Relaxed structures: Immm V3B4(001) on Fm-3m CoSi2(110)

9 cells of V3B4(001) on 4 of CoSi2(110), with [3-10] along [1-1-1]; the film is strained by +1.4% and −2.6% in the plane and +0.2% along its normal. The learned potential PET-MAD placed the film on the substrate, for up to three pairs of terminations. DFT then relaxed up to 6 Å on each side of the interface, with the rest of the substrate held and the rest of the film rigid, and the same atoms of each slab alone.

The interface (72 B, 28 Co, 56 Si and 54 V atoms), relaxed in r2SCAN+rVV10:
210
Lattice="7.5065 5.3079 0 -7.5065 5.3079 0 0 0 38.4" pbc="T T F"
Co -0.004 0.003 6.921
Co -3.758 5.311 6.921
Co -0.004 5.311 6.921
Co 3.749 5.311 6.921
Si -5.633 4.032 6.985
Si -1.88 4.032 6.985
Si 1.873 4.032 6.985
Si 5.627 4.032 6.985
Si -5.633 6.587 6.99
Si -1.879 6.587 6.99
Si 1.874 6.587 6.99
Si 5.627 6.587 6.99
Si 0 1.322 8.764
Co -1.877 2.656 8.79
Co 1.876 2.656 8.79
Si -3.753 3.993 8.764
Si 0 3.993 8.764
Si 3.753 3.992 8.764
Si -3.753 6.63 8.764
Si 0 6.63 8.764
Si 3.753 6.63 8.764
Co -1.877 7.964 8.79
Co 1.876 7.964 8.79
Si 0 9.3 8.764
Co -0.002 0.001 10.631
Co -3.755 5.309 10.631
Co -0.002 5.309 10.631
Co 3.751 5.309 10.631
Si -1.877 1.327 10.664
Si 1.876 1.327 10.664
Si -5.63 3.986 10.666
Si -1.877 3.986 10.666
Si 1.876 3.986 10.666
Si 5.63 3.986 10.666
Si -1.877 6.635 10.664
Si 1.876 6.635 10.664
Si 0 1.327 12.515
Co -1.877 2.654 12.515
Co 1.877 2.654 12.515
Si -3.753 3.981 12.515
Si 0 3.981 12.515
Si 3.753 3.981 12.515
Si -3.753 6.635 12.515
Si 0 6.635 12.515
Si 3.753 6.635 12.515
Co -1.877 7.962 12.515
Co 1.877 7.962 12.515
Si 0 9.289 12.515
Si 5.626 6.605 14.347
Si 1.877 1.348 14.393
Si -1.881 3.981 14.376
Si 1.87 3.996 14.386
Co -3.761 5.314 14.386
Co -0.028 5.316 14.412
Co 3.754 5.292 14.411
Si 1.866 6.617 14.372
Si -1.882 6.669 14.424
Si -1.878 9.269 14.442
Si 1.862 9.263 14.405
Co 0.008 10.609 14.411
Si 0.012 1.331 16.248
Co -1.924 2.601 16.189
Si -3.81 3.918 16.187
Si -3.721 6.616 16.241
Co 1.899 2.727 16.257
Si -0.01 3.99 16.286
Si 3.699 6.555 16.306
Co 1.781 7.877 16.27
Si -0.023 9.348 16.338
Si 3.777 4.043 16.378
Si -0.068 6.532 16.354
Co -1.874 7.992 16.391
Si -5.545 6.545 17.846
Si -1.863 1.331 17.977
Si -1.879 3.845 18.015
Co -3.789 5.126 18.086
Si -1.958 6.518 18.104
Si 1.835 6.596 18.095
Si 1.858 9.187 18.105
Co 0.085 0.137 18.298
Si 1.974 3.649 18.416
Co -0.069 5.169 18.369
Co 3.767 5.299 18.432
Si -1.608 9.121 18.518
V -0.217 2.96 20.064
V -2.616 4.833 20.135
V 3.123 7.74 20.067
V 3.986 3.578 20.223
V 1.553 5.378 20.19
V 5.683 5.911 20.206
V -5.163 6.559 20.165
V -0.972 7.141 20.22
V 0.602 9.426 20.227
B 0.241 0.914 20.785
B -2.266 2.714 20.812
B 1.901 3.296 20.817
B -4.755 4.484 20.814
B -0.533 5.057 20.783
B 3.602 5.657 20.788
B -3.083 6.845 20.849
B 1.104 7.413 20.862
B -1.441 9.179 20.876
B 1.057 2.11 21.709
B -1.395 3.882 21.704
B 2.764 4.471 21.748
B -3.913 5.649 21.733
B 4.409 6.845 21.718
B 1.939 8.601 21.741
B 6.923 5.063 21.765
B 0.269 6.227 21.758
B -2.261 8.006 21.774
V -1.01 1.829 22.616
V 3.158 2.403 22.63
V -3.491 3.589 22.596
V 0.672 4.173 22.605
V 4.836 4.776 22.637
V -6.002 5.356 22.619
V -1.826 5.949 22.633
V 2.345 6.541 22.633
V -0.166 8.3 22.646
B 1.078 2.116 23.465
B -1.413 3.883 23.463
B 2.75 4.475 23.48
B 6.922 5.066 23.488
B -3.916 5.651 23.476
B 0.259 6.234 23.485
B 4.418 6.837 23.469
B -2.253 8.012 23.497
B 1.928 8.6 23.479
B 0.251 0.938 24.422
B -2.251 2.706 24.412
B 1.914 3.293 24.419
B -4.752 4.473 24.42
B -0.583 5.059 24.422
B 3.587 5.656 24.422
B -3.088 6.829 24.427
B 1.089 7.421 24.423
B -1.418 9.194 24.431
V -0.166 2.999 25.084
V 4.005 3.589 25.084
V -2.668 4.768 25.084
V 1.502 5.358 25.084
V 5.673 5.948 25.084
V -5.17 6.537 25.084
V -1 7.127 25.084
V 3.17 7.717 25.084
V 0.668 9.486 25.084
V 0.25 0.934 26.735
V -2.252 2.704 26.735
V 1.919 3.294 26.735
V -4.754 4.473 26.735
V -0.584 5.063 26.735
V 3.587 5.653 26.735
V -3.086 6.832 26.735
V 1.084 7.422 26.735
V -1.418 9.191 26.735
B -0.166 2.998 27.394
B 4.004 3.588 27.394
B -2.668 4.767 27.394
B 1.502 5.357 27.394
B 5.672 5.947 27.394
B -5.171 6.537 27.394
B -1 7.127 27.394
B 3.17 7.716 27.394
B 0.668 9.486 27.394
B -1.001 1.818 28.336
B 3.169 2.408 28.336
B -3.503 3.588 28.336
B 0.667 4.177 28.336
B 4.837 4.767 28.336
B -6.005 5.357 28.336
B -1.835 5.947 28.336
B 2.335 6.537 28.336
B -0.167 8.306 28.336
V 1.086 2.114 29.165
V -1.417 3.883 29.165
V 2.754 4.473 29.165
V 6.924 5.062 29.165
V -3.919 5.652 29.165
V 0.252 6.242 29.165
V 4.422 6.832 29.165
V -2.251 8.011 29.165
V 1.92 8.601 29.165
B -1 1.819 30.063
B 3.17 2.408 30.063
B -3.502 3.588 30.063
B 0.668 4.178 30.063
B 4.838 4.768 30.063
B -6.005 5.357 30.063
B -1.834 5.947 30.063
B 2.336 6.537 30.063
B -0.166 8.306 30.063
B -0.166 2.999 31.049
B 4.004 3.589 31.049
B -2.668 4.768 31.049
B 1.502 5.358 31.049
B 5.672 5.948 31.049
B -5.17 6.537 31.049
B -1 7.127 31.049
B 3.17 7.717 31.049
B 0.668 9.486 31.049
V 0.25 0.936 31.549
V -2.252 2.705 31.549
V 1.918 3.295 31.549
V -4.754 4.475 31.549
V -0.584 5.064 31.549
V 3.586 5.654 31.549
V -3.086 6.834 31.549
V 1.084 7.424 31.549
V -1.418 9.193 31.549

The strained slab of Immm V3B4(001) alone (72 B and 54 V atoms), relaxed in r2SCAN+rVV10:
126
Lattice="7.5065 5.3079 0 -7.5065 5.3079 0 0 0 25.6" pbc="T T F"
V -0.183 2.994 7.11
V 3.988 3.584 7.11
V -2.685 4.763 7.11
V 1.485 5.353 7.11
V 5.656 5.943 7.11
V -5.187 6.532 7.11
V -1.017 7.122 7.11
V 3.154 7.712 7.11
V 0.651 9.481 7.11
B 0.234 0.93 7.678
B -2.268 2.699 7.678
B 1.902 3.289 7.678
B -4.77 4.468 7.678
B -0.6 5.058 7.678
B 3.571 5.648 7.678
B -3.102 6.827 7.678
B 1.069 7.417 7.678
B -1.434 9.187 7.678
B 1.069 2.109 8.617
B -1.434 3.878 8.617
B 2.737 4.468 8.617
B 6.907 5.058 8.617
B -3.936 5.648 8.617
B 0.234 6.237 8.617
B 4.405 6.827 8.617
B -2.268 8.007 8.617
B 1.903 8.597 8.617
V -1.016 1.814 9.516
V 3.154 2.404 9.516
V -3.519 3.583 9.516
V 0.652 4.173 9.516
V 4.822 4.763 9.516
V -6.021 5.353 9.516
V -1.851 5.942 9.516
V 2.32 6.532 9.516
V -0.182 8.302 9.516
B 1.069 2.109 10.365
B -1.434 3.878 10.365
B 2.737 4.468 10.365
B 6.907 5.058 10.365
B -3.936 5.648 10.365
B 0.234 6.237 10.365
B 4.405 6.827 10.365
B -2.268 8.007 10.365
B 1.903 8.597 10.365
B 0.235 0.929 11.307
B -2.268 2.699 11.307
B 1.903 3.288 11.307
B -4.77 4.468 11.307
B -0.599 5.058 11.307
B 3.571 5.648 11.307
B -3.102 6.827 11.307
B 1.069 7.417 11.307
B -1.434 9.186 11.307
V -0.182 2.994 11.971
V 3.988 3.583 11.971
V -2.685 4.763 11.971
V 1.486 5.353 11.971
V 5.656 5.942 11.971
V -5.187 6.532 11.971
V -1.017 7.122 11.971
V 3.154 7.712 11.971
V 0.652 9.481 11.971
V 0.234 0.929 13.623
V -2.269 2.699 13.623
V 1.902 3.288 13.623
V -4.771 4.468 13.623
V -0.6 5.058 13.623
V 3.57 5.647 13.623
V -3.103 6.827 13.623
V 1.068 7.417 13.623
V -1.435 9.186 13.623
B -0.183 2.993 14.282
B 3.987 3.583 14.282
B -2.685 4.762 14.282
B 1.485 5.352 14.282
B 5.655 5.942 14.282
B -5.187 6.532 14.282
B -1.017 7.121 14.282
B 3.153 7.711 14.282
B 0.651 9.48 14.282
B -1.018 1.813 15.224
B 3.152 2.403 15.224
B -3.52 3.582 15.224
B 0.65 4.172 15.224
B 4.821 4.762 15.224
B -6.022 5.352 15.224
B -1.852 5.941 15.224
B 2.318 6.531 15.224
B -0.184 8.301 15.224
V 1.069 2.108 16.052
V -1.433 3.878 16.052
V 2.737 4.467 16.052
V 6.907 5.057 16.052
V -3.936 5.647 16.052
V 0.235 6.237 16.052
V 4.405 6.826 16.052
V -2.267 8.006 16.052
V 1.903 8.596 16.052
B -1.017 1.814 16.951
B 3.153 2.403 16.951
B -3.519 3.583 16.951
B 0.651 4.173 16.951
B 4.822 4.762 16.951
B -6.021 5.352 16.951
B -1.851 5.942 16.951
B 2.319 6.532 16.951
B -0.183 8.301 16.951
B -0.183 2.994 17.937
B 3.987 3.583 17.937
B -2.685 4.763 17.937
B 1.485 5.353 17.937
B 5.656 5.942 17.937
B -5.187 6.532 17.937
B -1.017 7.122 17.937
B 3.153 7.712 17.937
B 0.651 9.481 17.937
V 0.233 0.931 18.436
V -2.269 2.7 18.436
V 1.901 3.29 18.436
V -4.771 4.47 18.436
V -0.601 5.059 18.436
V 3.57 5.649 18.436
V -3.103 6.829 18.436
V 1.068 7.418 18.436
V -1.435 9.188 18.436
